Relaxed surfaces of Ti5Sn3 (P63/mcm)

Miller indices refer to the conventional cell with roughly a = 8.1 Å, c = 5.5 Å. A slab's termination, or an adsorbate's site, needn't be the most stable one. Unless it was free, the lattice is the bulk crystal's, which may come from another functional.

A (10-12) slab (30 Sn and 50 Ti atoms), relaxed in r2SCAN:
80
Lattice="8.0393 0 0 0 14.9438 0 0 0 26.7873" pbc="T T F"
Sn 6.55 3.869 7.244
Sn 5.509 11.341 7.244
Ti 8.025 6.145 7.947
Ti 4.034 13.617 7.947
Sn 3.065 1.342 8.013
Sn 0.955 8.814 8.013
Ti 5.966 1.551 8.562
Ti 0.556 2.53 8.566
Ti 6.093 9.022 8.562
Ti 3.463 10.001 8.566
Ti 4.048 3.893 8.706
Ti 8.011 11.365 8.706
Sn 5.536 6.335 9.11
Sn 6.523 13.807 9.11
Ti 2.99 7.363 9.221
Ti 1.03 14.835 9.221
Sn 1.602 4.91 9.777
Sn 2.417 12.382 9.777
Ti 7.013 4.026 10.297
Ti 5.046 11.498 10.297
Ti 8.005 7.244 10.359
Ti 4.054 14.716 10.359
Ti 2.002 2.349 10.876
Sn 4.87 2.451 10.946
Ti 2.018 9.821 10.876
Sn 7.189 9.923 10.946
Ti 4.037 5.132 11.222
Ti 8.022 12.603 11.222
Ti 7.216 1.005 11.282
Ti 4.843 8.477 11.282
Sn 2.396 7.326 11.924
Sn 1.623 14.798 11.924
Sn 6.446 6.017 12.39
Sn 5.613 13.489 12.39
Ti 0.944 4.965 12.771
Ti 3.075 12.437 12.771
Ti 4.027 0.784 12.977
Ti 8.032 8.256 12.977
Sn 3.16 3.446 13.394
Ti 6.113 3.446 13.394
Sn 0.859 10.918 13.394
Ti 5.946 10.918 13.394
Ti 4.027 6.108 13.811
Ti 8.032 13.58 13.811
Ti 0.944 1.927 14.016
Ti 3.075 9.399 14.016
Sn 6.446 0.875 14.397
Sn 5.613 8.347 14.397
Sn 1.623 7.038 14.863
Sn 2.396 14.51 14.863
Ti 7.216 5.887 15.505
Ti 4.843 13.359 15.505
Ti 4.037 1.761 15.565
Ti 8.022 9.232 15.565
Sn 4.87 4.441 15.842
Sn 7.189 11.913 15.842
Ti 2.002 4.543 15.911
Ti 2.018 12.015 15.911
Ti 4.054 7.12 16.428
Ti 8.005 14.592 16.428
Ti 7.013 2.866 16.491
Ti 5.046 10.338 16.491
Sn 1.602 1.982 17.01
Sn 2.417 9.454 17.01
Ti 1.03 7.001 17.567
Ti 2.99 14.473 17.567
Sn 5.536 0.557 17.677
Sn 6.523 8.029 17.677
Ti 4.048 2.999 18.081
Ti 8.011 10.471 18.081
Ti 0.556 4.363 18.221
Ti 5.966 5.342 18.225
Ti 3.463 11.835 18.221
Ti 6.093 12.813 18.225
Ti 8.025 0.747 18.84
Sn 3.065 5.55 18.774
Ti 4.034 8.219 18.84
Sn 0.955 13.022 18.774
Sn 6.55 3.023 19.543
Sn 5.509 10.495 19.543

A (11-20) slab (18 Sn and 30 Ti atoms), relaxed in r2SCAN:
48
Lattice="5.4247 0 0 0 13.9245 0 0 0 26.6602" pbc="T T F"
Sn 4.069 2.607 7.661
Sn 4.069 11.318 7.661
Ti 4.069 0 8.397
Sn 4.069 6.962 8.386
Ti 1.356 1.453 8.509
Ti 1.356 12.471 8.509
Ti 2.783 4.556 9.255
Ti 5.354 4.556 9.255
Ti 2.783 9.369 9.255
Ti 5.354 9.369 9.255
Sn 1.356 6.962 9.959
Ti 4.069 1.815 10.448
Ti 4.069 12.11 10.448
Sn 1.356 2.786 10.914
Sn 1.356 11.138 10.914
Ti 1.356 0 11.122
Ti 4.069 6.962 11.396
Sn 4.069 4.311 11.805
Sn 4.069 9.614 11.805
Ti 1.356 5.407 12.321
Ti 1.356 8.517 12.321
Sn 4.069 0 12.502
Ti 0 2.332 13.33
Ti 2.712 2.332 13.33
Ti 0 11.592 13.33
Ti 2.712 11.592 13.33
Sn 1.356 0 14.158
Ti 4.069 5.407 14.34
Ti 4.069 8.517 14.34
Sn 1.356 4.311 14.856
Sn 1.356 9.614 14.856
Ti 1.356 6.962 15.264
Ti 4.069 0 15.538
Sn 4.069 2.786 15.746
Sn 4.069 11.138 15.746
Ti 1.356 1.815 16.213
Ti 1.356 12.11 16.213
Sn 4.069 6.962 16.701
Ti 0.071 4.556 17.405
Ti 2.642 4.556 17.405
Ti 0.071 9.369 17.405
Ti 2.642 9.369 17.405
Ti 4.069 1.453 18.151
Ti 4.069 12.471 18.151
Ti 1.356 0 18.263
Sn 1.356 6.962 18.274
Sn 1.356 2.607 18.999
Sn 1.356 11.318 18.999

A (10-10) slab (12 Sn and 20 Ti atoms), relaxed in r2SCAN:
32
Lattice="5.4247 0 0 0 8.0393 0 0 0 27.1113" pbc="T T F"
Sn 1.356 2.43 7.254
Sn 4.069 5.609 7.254
Ti 0 0 7.772
Ti 2.712 0 7.772
Ti 4.069 3.146 8.516
Ti 1.356 4.894 8.516
Sn 4.069 0.885 10.071
Ti 1.356 2.077 10.072
Ti 4.069 5.962 10.072
Sn 1.356 7.155 10.071
Ti 4.069 3.049 11.772
Ti 1.356 4.991 11.772
Ti 0 0 12.392
Ti 2.712 0 12.392
Sn 1.356 2.447 12.796
Sn 4.069 5.593 12.796
Sn 4.069 1.573 14.315
Sn 1.356 6.466 14.315
Ti 0 4.02 14.719
Ti 2.712 4.02 14.719
Ti 1.356 0.971 15.339
Ti 4.069 7.068 15.339
Ti 4.069 1.943 17.039
Sn 1.356 3.135 17.04
Sn 4.069 4.904 17.04
Ti 1.356 6.097 17.039
Ti 1.356 0.874 18.596
Ti 4.069 7.165 18.596
Ti 0 4.02 19.339
Ti 2.712 4.02 19.339
Sn 4.069 1.59 19.857
Sn 1.356 6.45 19.857

A (11-22) slab (30 Sn and 50 Ti atoms), relaxed in r2SCAN with the first 22 atoms held:
80
Lattice="9.6983 0 0 0 13.9245 0 0 0 24.9645" pbc="T T F"
Ti 1.273 5.264 10.81
Ti 1.273 8.66 10.81
Sn 6.034 6.962 10.869
Sn 9.435 0 11.847
Ti 4.497 1.698 11.906
Ti 4.497 12.227 11.906
Sn 8.855 4.238 12.238
Sn 8.855 9.687 12.238
Ti 1.219 2.321 12.482
Ti 6.068 4.641 12.482
Ti 3.603 6.962 12.51
Ti 8.534 6.962 12.455
Ti 6.068 9.283 12.482
Ti 1.219 11.604 12.482
Sn 3.282 4.238 12.727
Sn 3.282 9.687 12.727
Sn 2.702 0 13.118
Ti 7.64 1.698 13.058
Ti 7.64 12.227 13.058
Sn 6.103 6.962 14.095
Ti 1.165 5.264 14.155
Ti 1.165 8.66 14.155
Sn 6.263 0 7.303
Sn 5.731 4.237 7.53
Sn 5.731 9.688 7.53
Ti 1.643 1.719 7.773
Ti 1.643 12.205 7.773
Ti 7.714 2.351 7.951
Sn 0.193 4.242 7.971
Ti 3.001 4.453 7.987
Ti 3.001 9.471 7.987
Sn 0.193 9.683 7.971
Ti 7.714 11.573 7.951
Ti 5.566 6.962 8.179
Sn 9.252 0 8.384
Ti 4.544 1.737 8.629
Ti 4.544 12.187 8.629
Ti 0.181 6.962 8.792
Sn 2.991 6.962 9.346
Ti 7.792 5.2 9.631
Ti 7.792 8.725 9.631
Ti 2.166 0 10.09
Ti 9.402 2.296 10.129
Sn 2.501 2.767 10.12
Sn 2.501 11.157 10.12
Ti 9.402 11.628 10.129
Ti 6.852 0 10.245
Ti 4.552 4.685 10.185
Ti 4.552 9.24 10.185
Sn 6.599 2.723 10.48
Sn 6.599 11.202 10.48
Sn 5.538 2.723 14.485
Sn 5.538 11.202 14.485
Ti 5.285 0 14.72
Ti 2.735 2.296 14.836
Sn 9.636 2.767 14.844
Ti 7.585 4.685 14.78
Ti 7.585 9.24 14.78
Sn 9.636 11.157 14.844
Ti 2.735 11.628 14.836
Ti 0.273 0 14.874
Ti 4.345 5.2 15.334
Ti 4.345 8.725 15.334
Sn 9.146 6.962 15.619
Ti 2.258 6.962 16.173
Ti 7.593 1.737 16.335
Ti 7.593 12.187 16.335
Sn 2.885 0 16.58
Ti 6.571 6.962 16.785
Ti 4.423 2.351 17.014
Sn 2.246 4.242 16.993
Ti 9.136 4.453 16.978
Ti 9.136 9.471 16.978
Sn 2.246 9.683 16.993
Ti 4.423 11.573 17.014
Ti 0.796 1.719 17.192
Ti 0.796 12.205 17.192
Sn 6.406 4.237 17.435
Sn 6.406 9.688 17.435
Sn 5.874 0 17.661

A (10-11) slab (18 Sn and 30 Ti atoms), relaxed in r2SCAN:
48
Lattice="8.0393 0 0 4.0197 8.8261 0 0 0 27.4848" pbc="T T F"
Sn 6.439 0.161 7.925
Sn 5.007 4.087 8.162
Ti 3.952 6.693 8.169
Ti 7.639 5.238 8.545
Ti 2.17 4.263 8.649
Ti 4.144 1.396 8.68
Sn 6.489 7.916 8.737
Ti 7.027 2.721 9.525
Ti 8.988 7.109 9.792
Sn 1.608 1.9 9.904
Ti 4.031 8.451 10.163
Ti 6.097 5.82 10.597
Sn 3.206 5.831 10.686
Ti 3.984 3.147 10.79
Sn 5.57 0.798 11.034
Ti 8.842 4.546 11.239
Ti 7.049 8.803 11.656
Ti 8.069 1.34 12.233
Sn 6.408 3.623 12.209
Sn 4.868 7.5 12.721
Ti 9.914 7.491 12.729
Sn 2.429 2.539 13.085
Ti 4.054 4.821 13.093
Ti 7.11 6.188 13.647
Ti 4.949 1.657 13.837
Ti 8.005 3.023 14.392
Sn 9.63 5.305 14.4
Sn 7.191 0.344 14.763
Ti 2.144 0.354 14.756
Sn 5.651 4.221 15.276
Ti 3.99 6.505 15.252
Ti 9.03 7.867 15.829
Ti 3.217 3.298 16.246
Sn 6.489 7.047 16.451
Ti 8.075 4.697 16.695
Sn 8.853 2.014 16.799
Ti 5.962 2.025 16.888
Ti 4.009 8.219 17.322
Sn 10.451 5.944 17.581
Ti 3.071 0.736 17.693
Ti 5.032 5.123 17.959
Sn 9.59 8.754 18.748
Ti 1.85 3.582 18.836
Ti 7.915 6.448 18.805
Ti 4.42 2.606 18.939
Ti 8.107 1.152 19.316
Sn 7.052 3.758 19.323
Sn 5.62 7.683 19.56

A (21-31) slab (30 Sn and 50 Ti atoms), relaxed in r2SCAN with the first 24 atoms held:
80
Lattice="9.6983 0 0 2.7364 13.2231 0 0 0 25.8688" pbc="T T F"
Ti 10.918 8.868 10.961
Ti 3.088 1.507 11.13
Ti 6.366 0.69 11.356
Sn 7.918 5.194 11.416
Sn 10.883 6.275 12.085
Ti 2.736 10.779 12.145
Ti 6.014 9.962 12.372
Ti 7.883 2.601 12.54
Sn 0.972 2.181 12.754
Ti 2.98 4.351 12.891
Ti 3.685 7.622 12.92
Ti 8.452 7.669 12.949
Sn 7.04 12.696 12.857
Sn 5.097 2.596 13.012
Ti 9.157 10.941 12.978
Sn 11.165 13.111 13.114
Ti 4.254 12.691 13.329
Ti 6.122 5.33 13.497
Ti 9.401 4.512 13.724
Sn 10.952 9.017 13.784
Ti 3.034 1.379 14.513
Sn 4.219 10.098 14.453
Ti 6.312 0.561 14.739
Ti 10.918 6.424 14.907
Sn 7.597 11.986 7.274
Ti 6.678 2.81 7.384
Sn 7.425 7.863 7.847
Sn 10.442 4.895 7.949
Ti 9.721 2.162 7.955
Ti 4.649 7.743 7.969
Sn 4.817 4.979 8.113
Sn 1.863 8.269 8.13
Ti 7.37 0.13 8.265
Ti 2.295 0.08 8.357
Ti 9.335 10.005 8.363
Ti 7.636 5.053 8.554
Ti 6.004 10.15 8.813
Ti 2.908 10.948 8.844
Sn 4.846 1.319 8.933
Ti 2.566 2.976 8.854
Ti 9.443 6.93 9.615
Sn 7.823 2.506 9.819
Ti 2.898 6.109 9.861
Ti 7.624 11.94 10.174
Ti 9.759 0.592 10.429
Ti 5.98 6.924 10.406
Sn 10.423 11.619 10.388
Sn 4.011 8.843 10.465
Ti 5.348 3.831 10.613
Ti 10.309 3.83 10.603
Sn 8.039 9.181 10.711
Sn 4.847 11.958 10.685
Sn 7.29 3.333 15.184
Sn 4.098 6.111 15.158
Ti 6.789 11.461 15.256
Ti 11.526 11.462 15.266
Ti 9.34 1.476 15.44
Sn 8.126 6.449 15.404
Sn 1.714 3.673 15.481
Ti 6.157 8.368 15.462
Ti 4.513 3.352 15.695
Ti 9.239 9.183 16.008
Sn 4.314 12.786 16.05
Ti 2.694 8.362 16.253
Sn 4.555 0.75 16.936
Ti 9.229 4.343 17.025
Ti 9.571 12.316 17.015
Ti 6.133 5.141 17.056
Ti 4.501 10.238 17.314
Ti 7.105 1.989 17.511
Ti 2.802 5.286 17.506
Ti 2.031 1.939 17.604
Sn 10.274 7.022 17.739
Sn 7.32 10.313 17.756
Ti 7.488 7.548 17.9
Sn 11.393 10.396 17.919
Ti 12.115 13.13 17.914
Sn 4.712 7.429 18.021
Ti 5.459 12.482 18.485
Sn 4.54 3.305 18.595

A (11-21) slab (24 Sn and 40 Ti atoms), relaxed in r2SCAN:
64
Lattice="9.6983 0 0 -0.2978 9.6938 0 0 0 27.6185" pbc="T T F"
Ti 3.032 5.964 7.65
Ti 9.298 6.202 7.64
Sn 7.713 4.098 8.345
Ti 4.801 4.181 8.434
Sn 4.17 8.252 8.426
Sn 8.199 8.406 8.748
Ti 1.361 7.747 8.854
Ti 7.814 1.397 8.987
Ti 6.127 6.326 9.001
Sn 0.923 0.919 9.097
Sn 5.06 1.369 9.245
Sn 1.252 4.933 9.361
Ti 2.987 2.967 10.025
Ti 3.734 6.1 10.45
Ti 9.363 2.989 10.51
Ti 8.54 6.162 10.483
Ti 2.724 9.518 10.526
Ti 6.071 8.724 10.593
Ti 6.111 3.977 10.7
Ti 9.057 9.352 11.599
Sn 7.308 1.507 11.713
Sn 1.283 7.336 11.654
Ti 4.513 1.369 12.172
Sn 1.676 1.74 12.169
Ti 1.227 4.54 12.163
Sn 3.975 4.122 12.418
Sn 4.221 8.266 12.623
Sn 8.173 4.469 12.666
Ti 6.093 6.265 12.761
Ti 9.218 7.048 13.742
Ti 6.099 2.901 13.805
Ti 2.706 6.179 13.813
Ti 1.769 9.338 13.842
Ti 6.738 9.436 13.776
Ti 9.285 2.032 13.876
Ti 2.712 2.814 14.858
Sn 4.584 0.814 14.996
Sn 0.632 4.611 14.953
Sn 4.83 4.957 15.2
Sn 7.129 7.339 15.45
Ti 4.292 7.711 15.447
Ti 7.578 4.54 15.455
Sn 1.497 7.573 15.906
Sn 7.522 1.744 15.965
Ti 9.149 9.422 16.02
Ti 2.694 5.102 16.919
Ti 2.734 0.356 17.025
Ti 0.265 2.917 17.135
Ti 9.14 6.09 17.109
Ti 5.783 9.256 17.093
Ti 5.071 2.98 17.169
Ti 5.818 6.113 17.593
Sn 7.553 4.147 18.257
Sn 3.745 7.711 18.373
Sn 7.882 8.161 18.521
Ti 2.678 2.754 18.618
Ti 0.99 7.683 18.632
Ti 7.444 1.333 18.764
Sn 0.606 0.673 18.87
Sn 4.635 0.828 19.193
Ti 4.004 4.898 19.185
Sn 1.092 4.982 19.274
Ti 9.205 2.878 19.979
Ti 5.772 3.115 19.969

A (21-32) slab (36 Sn and 60 Ti atoms), relaxed in r2SCAN with the first 38 atoms held:
96
Lattice="9.6983 0 0 3.6298 16.5763 0 0 0 25.4025" pbc="T T F"
Ti 8.479 6.829 10.498
Sn 11.266 7.301 10.484
Ti 10.294 15.117 10.498
Ti 9.996 1.71 11.127
Sn 9.024 9.526 11.141
Ti 11.811 9.998 11.127
Sn 11.777 12.823 11.223
Ti 3.576 2.546 11.273
Ti 3.874 14.906 11.32
Sn 4.899 9.792 11.552
Ti 6.013 4.864 11.734
Ti 1.246 4.894 11.78
Sn 5.99 16.543 11.962
Ti 3.684 7.213 12.241
Ti 7.016 11.429 12.194
Sn 8.811 13.512 12.291
Sn 7.934 0.232 12.373
Ti 6.962 8.049 12.386
Ti 8.777 16.337 12.386
Sn 5.692 2.458 13.03
Ti 8.479 2.93 13.016
Ti 10.294 11.218 13.016
Sn 8.445 5.754 13.112
Ti 10.24 7.838 13.208
Ti 3.874 12.054 13.162
Sn 1.567 2.723 13.44
Ti 6.311 14.372 13.622
Ti 11.242 14.402 13.669
Sn 2.658 9.475 13.851
Ti 0.352 0.145 14.129
Ti 3.684 4.361 14.083
Sn 5.479 6.444 14.179
Ti 3.63 0.98 14.275
Ti 5.445 9.269 14.275
Sn 8.231 9.74 14.261
Ti 6.962 4.15 14.905
Sn 5.99 11.966 14.919
Ti 8.777 12.438 14.905
Sn 2.304 7.02 7.396
Ti 5.039 7.328 7.423
Sn 5.218 10.258 7.36
Ti 7.152 15.758 7.527
Sn 7.846 7.314 7.649
Ti 6.351 0.218 7.804
Sn 9.192 13.987 7.946
Ti 7.708 2.569 7.955
Ti 4.925 2.707 8.347
Sn 11.822 11.106 8.418
Ti 6.994 12.21 8.383
Sn 4.98 14.29 8.43
Ti 9.938 5.605 8.538
Ti 10.011 8.902 8.559
Ti 6.573 4.915 8.681
Ti 11.915 13.922 8.655
Sn 8.724 0.124 9.125
Sn 1.859 3.274 9.113
Ti 1.804 0.444 9.227
Ti 3.601 8.805 9.159
Ti 3.656 5.381 9.544
Ti 6.917 9.6 9.463
Sn 4.521 0.323 9.779
Ti 4.544 11.907 9.833
Ti 9.361 11.969 9.895
Sn 5.668 7.113 10.132
Ti 7.123 14.262 10.284
Ti 6.672 1.909 10.401
Sn 8.531 3.991 10.378
Ti 6.954 0.782 15.002
Sn 8.725 15.275 15.024
Ti 10.133 5.005 15.119
Sn 11.587 12.154 15.271
Ti 7.895 7.297 15.507
Sn 9.105 2.367 15.623
Ti 3.013 7.359 15.57
Ti 10.339 9.667 15.939
Ti 3.901 13.886 15.858
Ti 2.124 2.246 16.175
Ti 3.957 10.461 16.243
Sn 4.902 2.567 16.277
Sn 5.699 15.993 16.289
Ti 5.34 5.345 16.747
Ti 10.682 14.352 16.721
Ti 7.245 10.364 16.844
Ti 7.318 13.662 16.864
Sn 2.577 4.977 16.973
Ti 10.262 7.057 17.02
Sn 5.434 8.161 16.985
Ti 12.331 16.559 17.055
Ti 5.918 0.121 17.447
Sn 8.064 5.28 17.456
Ti 7.275 2.472 17.598
Sn 9.41 11.953 17.754
Ti 10.104 3.508 17.876
Sn 2.34 9.009 18.042
Ti 12.217 11.939 17.979
Sn 5.253 12.247 18.007

A (10-11) slab (18 Sn and 30 Ti atoms), relaxed in r2SCAN with the first 20 atoms held:
48
Lattice="8.0393 0 0 4.0197 8.8261 0 0 0 28.7469" pbc="T T F"
Sn 5.593 0.825 11.629
Ti 9.02 4.495 12.208
Ti 3.039 0.015 12.26
Sn 6.466 3.686 12.839
Ti 8.039 1.34 12.947
Sn 4.893 7.502 13.304
Ti 10 7.502 13.304
Ti 4.02 4.838 13.66
Sn 2.447 2.492 13.769
Ti 7.059 6.162 14.347
Ti 5 1.682 14.4
Sn 9.612 5.353 14.978
Ti 8.039 3.007 15.087
Ti 2.059 0.343 15.443
Sn 7.166 0.343 15.443
Ti 4.02 6.505 15.8
Sn 5.593 4.159 15.908
Ti 3.039 3.349 16.539
Ti 9.02 7.83 16.487
Sn 6.466 7.02 17.118
Sn 9.919 7.258 8.344
Sn 5.04 3.603 8.527
Ti 4.413 6.227 8.816
Ti 7.486 5.372 8.989
Ti 4.593 0.878 9.17
Ti 10.03 4.477 9.19
Sn 6.393 8.028 9.365
Ti 7.094 2.771 10.234
Sn 1.659 1.92 10.463
Ti 11.843 8.513 10.511
Ti 8.606 6.969 10.901
Ti 6.038 5.866 11.23
Ti 4.026 3.204 11.338
Sn 3.165 5.883 11.26
Ti 8.033 4.64 17.409
Ti 6.021 1.978 17.517
Sn 8.894 1.961 17.487
Ti 3.453 0.876 17.846
Ti 4.236 8.157 18.236
Sn 10.399 5.924 18.284
Ti 4.965 5.073 18.512
Sn 9.685 8.642 19.382
Ti 2.029 3.367 19.557
Ti 7.466 6.967 19.577
Ti 4.573 2.472 19.758
Ti 7.646 1.617 19.931
Sn 7.019 4.242 20.22
Sn 2.14 0.587 20.403

A (11-21) slab (24 Sn and 40 Ti atoms), relaxed in r2SCAN with the first 23 atoms held:
64
Lattice="9.6983 0 0 -0.2978 9.6938 0 0 0 26.7913" pbc="T T F"
Ti 9.157 9.442 11.447
Sn 7.338 1.48 11.758
Sn 1.254 7.38 11.758
Sn 1.765 1.82 12.109
Ti 4.551 1.36 12.214
Ti 1.219 4.591 12.214
Sn 4.006 4.131 12.32
Sn 8.131 4.471 12.671
Sn 4.219 8.264 12.671
Ti 6.014 6.202 12.982
Ti 9.347 2.076 13.849
Ti 6.068 2.924 13.829
Ti 2.736 6.155 13.829
Ti 9.157 7.004 13.809
Ti 1.788 9.406 13.849
Ti 6.719 9.367 13.809
Ti 2.79 2.877 14.676
Sn 4.586 0.815 14.987
Sn 0.674 4.609 14.987
Sn 4.799 4.949 15.338
Ti 7.586 4.489 15.444
Ti 4.254 7.72 15.444
Sn 7.04 7.26 15.549
Ti 6.119 0.237 7.353
Ti 0.049 6.123 7.353
Ti 3.351 1.106 7.589
Ti 1.003 3.384 7.589
Ti 5.236 3.231 7.728
Ti 3.069 5.333 7.728
Sn 7.911 4.161 8.177
Sn 3.917 8.035 8.177
Sn 8.028 8.279 8.478
Ti 5.901 6.085 8.815
Sn 0.933 0.962 8.947
Ti 7.839 1.446 8.948
Ti 1.205 7.879 8.948
Sn 5.159 1.315 9.618
Sn 1.156 5.197 9.618
Ti 3.023 3.117 9.706
Ti 9.379 3.011 10.513
Ti 2.721 9.467 10.513
Ti 6.202 3.883 10.566
Ti 3.691 6.319 10.566
Ti 8.346 6.304 10.574
Ti 6.045 8.535 10.574
Sn 7.578 1.704 15.934
Sn 1.471 7.627 15.934
Ti 9.093 9.376 16.292
Ti 5.13 2.831 16.983
Ti 2.672 5.214 16.983
Ti 2.932 0.405 17.117
Ti 0.315 2.943 17.117
Ti 9.085 6.041 17.159
Ti 5.759 9.266 17.159
Ti 5.783 5.964 17.714
Sn 7.584 3.887 18.322
Sn 3.652 7.7 18.322
Ti 2.849 2.937 18.581
Ti 7.808 1.061 18.694
Ti 0.82 7.837 18.694
Sn 7.713 7.954 18.706
Sn 0.871 0.898 18.894
Sn 4.959 1.167 19.221
Sn 1.014 4.992 19.221

A (20-21) slab (24 Sn and 40 Ti atoms), relaxed in r2SCAN with the first 22 atoms held:
64
Lattice="8.0393 0 0 4.0197 12.8911 0 0 0 26.2277" pbc="T T F"
Ti 5 0.581 10.953
Ti 8.039 2.059 11.161
Sn 5.593 3.418 11.553
Sn 6.466 6.518 11.745
Ti 4.02 7.878 12.137
Ti 7.059 9.355 12.345
Ti 3.039 2.864 12.417
Ti 6.079 12.555 12.381
Sn 11.185 12.555 12.381
Ti 8.039 4.341 12.626
Sn 2.447 5.701 13.018
Sn 9.612 8.801 13.21
Ti 4.02 10.16 13.602
Sn 0.874 1.947 13.846
Ti 5.98 1.947 13.846
Ti 9.02 11.638 13.81
Ti 5 5.146 13.882
Ti 8.039 6.624 14.09
Sn 5.593 7.984 14.483
Sn 6.466 11.084 14.674
Ti 4.02 12.443 15.067
Ti 3.039 1.03 15.275
Sn 5.716 12.621 7.375
Ti 4.178 0.811 7.94
Sn 4.946 5.768 7.866
Ti 1.218 2.547 8.156
Ti 2.156 5.536 8.158
Ti 4.301 10.378 8.241
Sn 9.651 11.437 8.455
Sn 6.516 2.172 8.62
Ti 8.508 8.846 8.903
Ti 3.932 3.328 9.109
Sn 3.137 7.988 9.278
Ti 7.097 4.924 9.458
Ti 5.96 8.059 9.567
Ti 7.084 11.147 9.633
Ti 11.939 12.699 9.581
Sn 2.451 1.072 10.124
Sn 1.568 4.231 10.373
Ti 4.012 5.602 10.628
Ti 9.057 7.082 10.909
Sn 4.839 10.32 10.95
Ti 9.93 10.233 10.959
Sn 7.22 4.181 15.278
Ti 2.128 4.269 15.268
Ti 3.002 7.42 15.319
Ti 8.047 8.9 15.6
Sn 10.491 10.271 15.854
Sn 5.588 0.538 16.104
Ti 8.159 1.803 16.647
Ti 4.975 3.355 16.595
Ti 6.099 6.443 16.661
Ti 4.962 9.578 16.77
Sn 8.922 6.514 16.95
Ti 8.127 11.174 17.119
Ti 3.551 5.656 17.325
Sn 5.543 12.33 17.608
Sn 2.408 3.065 17.773
Ti 7.757 4.124 17.986
Ti 9.903 8.966 18.07
Ti 10.841 11.955 18.071
Ti 3.861 0.8 18.288
Sn 7.113 8.734 18.362
Sn 6.343 1.881 18.853

A (22-41) slab (36 Sn and 60 Ti atoms), relaxed in r2SCAN with the first 36 atoms held:
96
Lattice="13.5033 0 0 6.3239 11.9309 0 0 0 25.8616" pbc="T T F"
Ti 13.582 8.173 10.95
Ti 16.928 8.205 10.973
Ti 15.177 11.114 10.973
Sn 11.049 6.649 11.119
Ti 10.896 3.848 11.467
Ti 8.503 7.825 11.467
Sn 8.35 5.025 11.815
Ti 4.222 0.559 11.962
Ti 2.471 3.469 11.962
Ti 5.818 3.501 11.985
Sn 7.107 1.097 12.348
Sn 4.298 5.766 12.348
Ti 13.076 5.16 12.41
Ti 10.682 9.137 12.41
Sn 10.327 1.268 12.471
Sn 5.957 8.53 12.471
Ti 17.94 10.795 12.835
Ti 13.212 1.806 12.858
Ti 7.783 10.828 12.858
Sn 15.408 9.272 13.004
Ti 15.255 6.471 13.352
Ti 12.862 10.448 13.352
Sn 12.709 7.647 13.7
Ti 8.581 3.182 13.846
Ti 6.83 6.091 13.846
Ti 10.176 6.124 13.869
Sn 11.466 3.72 14.233
Sn 8.656 8.389 14.233
Ti 17.434 7.782 14.294
Ti 15.041 11.759 14.294
Sn 14.685 3.891 14.356
Sn 10.315 11.153 14.356
Ti 2.471 1.487 14.719
Ti 5.818 1.519 14.742
Ti 4.067 4.429 14.742
Sn 19.766 11.894 14.889
Sn 2.462 1.482 7.278
Ti 13.323 2.222 7.874
Ti 8.203 10.731 7.874
Sn 19.044 11.46 7.928
Sn 8.932 0.472 8.409
Sn 4.6 7.671 8.409
Sn 10.837 3.365 8.541
Ti 15.313 7.483 8.504
Sn 8.049 7.999 8.541
Ti 13.783 10.026 8.504
Ti 15.285 3.969 8.556
Ti 10.665 11.647 8.556
Ti 16.563 9.967 8.885
Sn 6.749 4.061 9.138
Ti 9.288 5.589 9.246
Ti 12.696 5.577 9.177
Ti 10.874 8.606 9.177
Ti 6.488 1.205 9.582
Ti 4.104 5.168 9.582
Sn 3.87 2.329 9.823
Ti 1.279 0.77 10.003
Ti 11.493 0.906 9.99
Ti 6.183 9.73 9.99
Ti 8.733 2.525 10.384
Ti 6.321 6.533 10.384
Sn 13.426 3.12 10.489
Sn 9.044 10.401 10.489
Sn 15.123 5.873 10.638
Sn 12.271 10.612 10.638
Ti 10.904 1.098 15.256
Ti 6.077 9.12 15.256
Sn 16.996 10.227 15.605
Ti 12.995 5.742 15.673
Ti 11.159 8.793 15.673
Ti 6.761 4.069 15.838
Ti 14.417 8.676 15.839
Sn 15.824 6.319 16.014
Sn 12.993 11.022 16.014
Ti 13.067 2.456 16.279
Ti 8.289 10.395 16.279
Sn 8.437 1.945 16.371
Sn 5.67 6.544 16.371
Ti 10.201 4.38 16.571
Ti 8.648 6.962 16.571
Sn 4.414 2.656 17.023
Ti 15.242 3.823 17.151
Ti 10.516 11.677 17.151
Ti 18.832 11.332 17.443
Sn 1.551 0.933 17.533
Ti 17.203 8.278 17.532
Ti 15.371 11.324 17.532
Ti 11.528 6.937 17.664
Ti 6.467 0.857 18.044
Ti 3.785 5.312 18.044
Sn 10.917 1.68 18.111
Sn 6.597 8.859 18.111
Ti 14.361 6.823 18.191
Ti 12.754 9.494 18.191
Sn 12.698 4.486 18.262
Sn 9.91 9.119 18.262
